Relaxed structures: R-3 NaBiO3(0001) on P-3m1 CaMg2As2(0001)

4 cells of NaBiO3(0001) on 7 of CaMg2As2(0001), with [11-20] along [5-4-10]; the film is strained by +2.8% and +2.8% in the plane and −2.1% along its normal. The learned potential PET-MAD placed the film on the substrate, for up to three pairs of terminations. DFT then relaxed up to 6 Å on each side of the interface, with the rest of the substrate held and the rest of the film rigid, and the same atoms of each slab alone.

The interface (42 As, 32 Bi, 21 Ca, 42 Mg, 32 Na and 96 O atoms), relaxed in r2SCAN+rVV10:
265
Lattice="-2.1677 11.2638 0 -8.6709 -7.5092 0 0 0 53.76" pbc="T T F"
Mg -8.674 -2.499 6.949
Mg -4.338 -2.499 6.949
Mg -6.506 1.256 6.949
Mg -2.171 1.256 6.949
Mg -8.674 5.011 6.949
Mg -4.338 5.011 6.949
Mg -2.171 8.765 6.949
As -8.673 -5.003 7.569
As -6.505 -1.248 7.569
As -2.17 -1.248 7.569
As -8.673 2.506 7.569
As -4.337 2.506 7.569
As -6.505 6.261 7.569
As -2.17 6.261 7.569
Ca -8.667 -7.505 9.403
Ca -6.5 -3.75 9.403
Ca -8.667 0.004 9.403
Ca -4.332 0.004 9.403
Ca -6.5 3.759 9.403
Ca -2.164 3.759 9.403
Ca -4.332 7.513 9.403
As -8.671 -2.504 11.15
As -4.335 -2.504 11.15
As -6.503 1.251 11.15
As -2.167 1.251 11.15
As -8.671 5.006 11.15
As -4.335 5.006 11.15
As -2.167 8.76 11.15
Mg -8.671 -5.006 11.969
Mg -6.503 -1.251 11.969
Mg -2.168 -1.251 11.969
Mg -8.671 2.503 11.969
Mg -4.335 2.503 11.969
Mg -6.503 6.258 11.969
Mg -2.168 6.258 11.969
Mg -8.671 -2.503 13.871
Mg -4.335 -2.503 13.871
Mg -6.503 1.252 13.871
Mg -2.168 1.252 13.871
Mg -8.671 5.006 13.871
Mg -4.335 5.006 13.871
Mg -2.168 8.761 13.871
As -8.671 -5.006 14.689
As -6.503 -1.251 14.689
As -2.168 -1.251 14.689
As -8.671 2.503 14.689
As -4.335 2.503 14.689
As -6.503 6.258 14.689
As -2.168 6.258 14.689
Ca -6.503 -3.755 16.469
Ca -8.671 0 16.469
Ca -4.335 0 16.469
Ca 0 0 16.469
Ca -6.503 3.755 16.469
Ca -2.168 3.755 16.469
Ca -4.335 7.509 16.469
As -8.671 -2.503 18.249
As -4.335 -2.503 18.249
As -6.503 1.252 18.249
As -2.168 1.252 18.249
As -8.671 5.006 18.249
As -4.335 5.006 18.249
As -2.168 8.761 18.249
Mg -8.671 -5.006 19.068
Mg -6.503 -1.251 19.068
Mg -2.168 -1.251 19.068
Mg -8.671 2.503 19.068
Mg -4.335 2.503 19.068
Mg -6.503 6.258 19.068
Mg -2.168 6.258 19.068
Mg -8.671 -2.503 20.97
Mg -4.335 -2.503 20.97
Mg -6.503 1.252 20.97
Mg -2.168 1.252 20.97
Mg -8.671 5.006 20.97
Mg -4.335 5.006 20.97
Mg -2.168 8.761 20.97
As -8.659 -5.033 21.733
As -6.509 -1.254 21.753
As -2.161 -1.246 21.763
As -8.684 2.497 21.764
As -4.35 2.509 21.806
As -6.485 6.247 21.802
As -2.183 6.24 21.811
Ca -6.552 -3.743 23.524
Ca -2.073 3.591 23.465
Ca -4.365 -0.078 23.572
Ca -8.662 0.006 23.554
Ca -6.625 3.628 23.568
Ca -4.244 7.689 23.617
Ca -10.815 3.717 23.672
As -8.789 -2.64 25.098
As -2.204 1.139 25.159
As -4.35 -2.663 25.349
As -6.555 1.147 25.268
As -8.569 5.175 25.345
As -2.036 8.705 25.442
As -6.254 6.15 25.567
Mg -6.878 -1.378 26.587
Mg -4.383 1.674 26.66
Mg -8.541 2.637 26.655
Mg -9.898 -1.083 26.839
Mg -1.627 2.795 27.115
O -6.193 6.027 27.32
Mg -5.878 -4.591 27.624
Mg -1.05 -0.544 27.617
O -6.391 -2.737 27.999
O -8.271 -0.723 27.982
O -9.983 2.976 28.008
O -3.486 3.134 27.978
O -4.59 0.461 28.17
O -7.322 2.9 28.223
O -2.63 6.227 28.154
O -1.611 1.189 28.343
O -9.417 -3.448 28.373
Na -5.573 4.197 28.643
Na -4.458 -1.67 28.903
O -1.905 -1.6 29.018
Na -10.099 0.565 29.13
O -6.441 -5.561 29.181
Bi -4.508 7.349 29.187
Bi -7.852 -2.257 29.449
Na -8.684 -5.348 29.488
Bi -6.718 0.984 29.456
Bi -3.342 1.471 29.505
Bi -8.784 3.57 29.612
Bi -2.437 4.705 29.563
O -4.287 5.276 30.246
O -4.169 -3.514 30.427
O -5.114 2.138 30.397
O -9.609 -1.697 30.531
O -8.629 1.657 30.496
O -6.582 -1.073 30.554
O -2.249 2.904 30.66
O -10.496 4.016 30.768
O -3.191 7.866 30.786
O -7.655 -3.768 30.868
O -3.186 0.034 30.97
O -7.443 4.243 31.039
Bi -3.499 10.072 31.051
Bi -5.691 -4.825 31.152
Na -4.743 -1.514 31.883
Na -9.828 0.103 31.936
Na -5.395 3.833 31.857
Na -9.072 -5.3 32.033
Na -4.414 7.026 32.702
Na -7.809 -2.287 32.785
Na -8.776 3.271 32.805
Na -3.472 1.441 32.874
O -7.167 -5.815 33.717
O -9.339 -3.806 33.717
O -5.658 -2.937 33.717
O -2.832 -2.06 33.717
O -8.251 -0.183 33.717
O -5.004 -0.052 33.717
O -1.322 0.818 33.717
O -10.423 1.825 33.717
O -6.742 2.695 33.717
O -3.915 3.572 33.717
O -6.087 5.58 33.717
O -2.406 6.449 33.717
Bi -5.582 -4.811 34.706
Bi -1.246 -1.057 34.706
Bi -6.666 0.82 34.706
Bi -2.33 4.575 34.706
Bi -8.833 -5.437 35.064
Bi -4.498 -1.682 35.064
Bi -9.917 0.195 35.064
Bi -5.582 3.95 35.064
O -7.246 -4.432 36.053
O -4.421 -3.558 36.052
O -6.161 -0.81 36.052
O -2.911 -0.678 36.053
O -0.086 0.197 36.052
O -8.33 1.2 36.053
O -5.505 2.074 36.052
O -1.825 2.945 36.052
O -7.245 4.822 36.052
O -3.995 4.954 36.053
O -1.17 5.829 36.052
O -2.909 8.576 36.052
Na -7.75 -2.308 36.967
Na -3.415 1.446 36.967
Na -8.834 3.324 36.967
Na -4.498 7.078 36.967
Na -5.579 -4.811 37.906
Na -1.244 -1.057 37.906
Na -6.663 0.821 37.906
Na -2.328 4.575 37.906
O -8.909 -3.563 38.82
O -6.083 -2.686 38.819
O -8.255 -0.678 38.819
O -4.574 0.192 38.82
O -1.748 1.068 38.819
O -9.993 2.069 38.82
O -7.167 2.946 38.819
O -3.92 3.077 38.819
O -9.339 4.954 38.819
O -5.658 5.824 38.82
O -2.831 6.7 38.819
O -5.004 8.709 38.819
Bi -8.833 -5.437 39.808
Bi -4.498 -1.683 39.808
Bi -9.917 0.195 39.808
Bi -5.582 3.949 39.808
Bi -7.749 -2.308 40.167
Bi -3.414 1.447 40.167
Bi -8.833 3.324 40.167
Bi -4.498 7.079 40.167
O -8.328 -7.068 41.155
O -7.673 -4.184 41.155
O -3.993 -3.313 41.155
O -9.412 -1.436 41.155
O -6.162 -1.303 41.156
O -3.337 -0.429 41.155
O -8.757 1.448 41.155
O -5.077 2.319 41.155
O -1.827 2.451 41.156
O -7.246 4.328 41.156
O -4.421 5.203 41.155
O -2.911 8.083 41.156
Na -5.582 -4.811 42.069
Na -1.247 -1.057 42.069
Na -6.666 0.821 42.069
Na -2.331 4.575 42.069
Na -8.826 -5.438 43.03
Na -4.491 -1.683 43.03
Na -9.91 0.194 43.03
Na -5.574 3.949 43.03
O -9.297 -3.304 43.985
O -6.109 -3.157 43.984
O -7.832 -0.469 43.984
O -4.961 0.45 43.985
O -1.774 0.598 43.984
O -10.381 2.328 43.985
O -7.193 2.475 43.984
O -3.496 3.285 43.984
O -8.915 5.162 43.984
O -6.045 6.082 43.985
O -2.858 6.229 43.984
O -4.58 8.917 43.984
Bi -7.746 -2.309 45.073
Bi -3.411 1.445 45.073
Bi -8.83 3.323 45.073
Bi -4.495 7.077 45.073
Bi -5.578 -4.812 45.24
Bi -1.242 -1.057 45.24
Bi -6.661 0.82 45.24
Bi -2.326 4.575 45.24
O -7.2 -3.982 46.311
O -9.467 -1.944 46.311
O -6.568 -1.002 46.31
O -2.865 -0.228 46.311
O -8.284 1.65 46.311
O -5.131 1.811 46.311
O -2.233 2.753 46.31
O -10.551 3.688 46.311
O -7.652 4.63 46.31
O -3.949 5.404 46.311
O -6.215 7.443 46.311
O -3.317 8.385 46.31
Na -8.827 -5.436 46.919
Na -4.492 -1.681 46.919
Na -9.911 0.196 46.919
Na -5.576 3.95 46.919

The strained slab of R-3 NaBiO3(0001) alone (32 Bi, 32 Na and 96 O atoms), relaxed in r2SCAN+rVV10:
160
Lattice="-2.1677 11.2638 0 -8.6709 -7.5092 0 0 0 32" pbc="T T F"
Na -8.834 -5.598 6.512
Na -4.498 -1.843 6.512
Na -9.918 0.034 6.512
Na -5.582 3.789 6.512
O -9.281 -3.46 7.132
O -6.126 -3.299 7.132
O -7.843 -0.648 7.132
O -4.945 0.295 7.132
O -1.79 0.455 7.132
O -10.365 2.172 7.132
O -7.21 2.333 7.132
O -3.507 3.107 7.132
O -8.927 4.984 7.132
O -6.029 5.926 7.132
O -2.874 6.087 7.132
O -4.591 8.739 7.132
Bi -7.75 -2.469 8.199
Bi -3.414 1.286 8.199
Bi -8.834 3.163 8.199
Bi -4.498 6.917 8.199
Bi -6.666 0.66 8.367
Bi -2.33 4.414 8.367
Bi -7.75 6.292 8.367
Bi -3.414 10.046 8.367
O -7.217 -4.131 9.456
O -9.456 -2.1 9.456
O -6.577 -1.177 9.456
O -2.881 -0.376 9.456
O -8.301 1.501 9.456
O -5.12 1.655 9.456
O -2.241 2.578 9.456
O -10.54 3.532 9.456
O -7.661 4.455 9.456
O -3.965 5.255 9.456
O -6.204 7.287 9.456
O -3.325 8.21 9.456
Na -8.834 -5.598 10.396
Na -4.498 -1.843 10.396
Na -9.917 0.034 10.396
Na -5.582 3.789 10.396
Na -7.747 -2.47 11.381
Na -3.412 1.284 11.381
Na -8.831 3.162 11.381
Na -4.495 6.916 11.381
O -7.164 -5.976 12.273
O -9.336 -3.968 12.273
O -5.655 -3.099 12.273
O -2.828 -2.222 12.273
O -8.248 -0.345 12.273
O -5 -0.213 12.273
O -1.319 0.656 12.273
O -10.42 1.664 12.273
O -6.739 2.533 12.273
O -3.912 3.41 12.273
O -6.084 5.419 12.273
O -2.403 6.288 12.273
Bi -6.663 0.659 13.262
Bi -2.327 4.414 13.262
Bi -7.746 6.291 13.262
Bi -3.411 10.045 13.262
Bi -8.83 -5.598 13.62
Bi -4.495 -1.844 13.62
Bi -9.914 0.034 13.62
Bi -5.579 3.788 13.62
O -7.243 -4.594 14.609
O -4.418 -3.719 14.608
O -6.158 -0.971 14.609
O -2.908 -0.839 14.609
O -0.083 0.035 14.608
O -8.327 1.038 14.609
O -5.502 1.912 14.608
O -1.822 2.783 14.609
O -7.241 4.66 14.609
O -3.991 4.793 14.609
O -1.167 5.667 14.608
O -2.906 8.415 14.609
Na -7.747 -2.47 15.523
Na -3.411 1.285 15.523
Na -8.831 3.162 15.523
Na -4.495 6.917 15.523
Na -6.66 0.659 16.462
Na -2.325 4.414 16.462
Na -7.744 6.291 16.462
Na -3.409 10.046 16.462
O -8.906 -3.724 17.376
O -6.08 -2.848 17.376
O -8.252 -0.839 17.376
O -4.571 0.03 17.376
O -1.745 0.907 17.376
O -9.99 1.908 17.376
O -7.164 2.784 17.376
O -3.917 2.915 17.376
O -9.336 4.793 17.376
O -5.655 5.662 17.376
O -2.828 6.539 17.376
O -5 8.547 17.376
Bi -8.83 -5.599 18.365
Bi -4.495 -1.844 18.365
Bi -9.914 0.033 18.365
Bi -5.579 3.788 18.365
Bi -7.746 -2.469 18.723
Bi -3.411 1.285 18.723
Bi -8.83 3.162 18.723
Bi -4.495 6.917 18.723
O -7.67 -4.345 19.711
O -9.409 -1.597 19.712
O -6.159 -1.465 19.712
O -3.334 -0.591 19.711
O -8.754 1.287 19.711
O -5.074 2.157 19.712
O -1.824 2.29 19.712
O -10.493 4.035 19.712
O -7.243 4.167 19.712
O -4.418 5.041 19.711
O -6.158 7.789 19.712
O -2.908 7.922 19.712
Na -6.663 0.659 20.626
Na -2.328 4.414 20.626
Na -7.747 6.291 20.626
Na -3.412 10.046 20.626
Na -8.823 -5.599 21.587
Na -4.488 -1.845 21.587
Na -9.907 0.033 21.587
Na -5.571 3.787 21.587
O -9.294 -3.466 22.541
O -6.106 -3.319 22.54
O -7.828 -0.631 22.541
O -4.958 0.289 22.541
O -1.771 0.436 22.54
O -10.377 2.166 22.541
O -7.19 2.313 22.54
O -3.493 3.124 22.541
O -8.912 5.001 22.541
O -6.042 5.921 22.541
O -2.855 6.068 22.54
O -4.577 8.756 22.541
Bi -7.743 -2.471 23.63
Bi -3.408 1.284 23.63
Bi -8.827 3.161 23.63
Bi -4.492 6.916 23.63
Bi -6.658 0.659 23.797
Bi -2.323 4.413 23.797
Bi -7.742 6.291 23.797
Bi -3.407 10.045 23.797
O -7.197 -4.144 24.867
O -9.464 -2.105 24.868
O -6.565 -1.163 24.866
O -2.862 -0.389 24.867
O -8.281 1.488 24.867
O -5.128 1.649 24.868
O -2.23 2.591 24.866
O -10.548 3.527 24.868
O -7.649 4.469 24.866
O -3.946 5.243 24.867
O -6.212 7.281 24.868
O -3.314 8.223 24.866
Na -8.824 -5.598 25.475
Na -4.489 -1.843 25.475
Na -9.908 0.034 25.475
Na -5.572 3.789 25.475
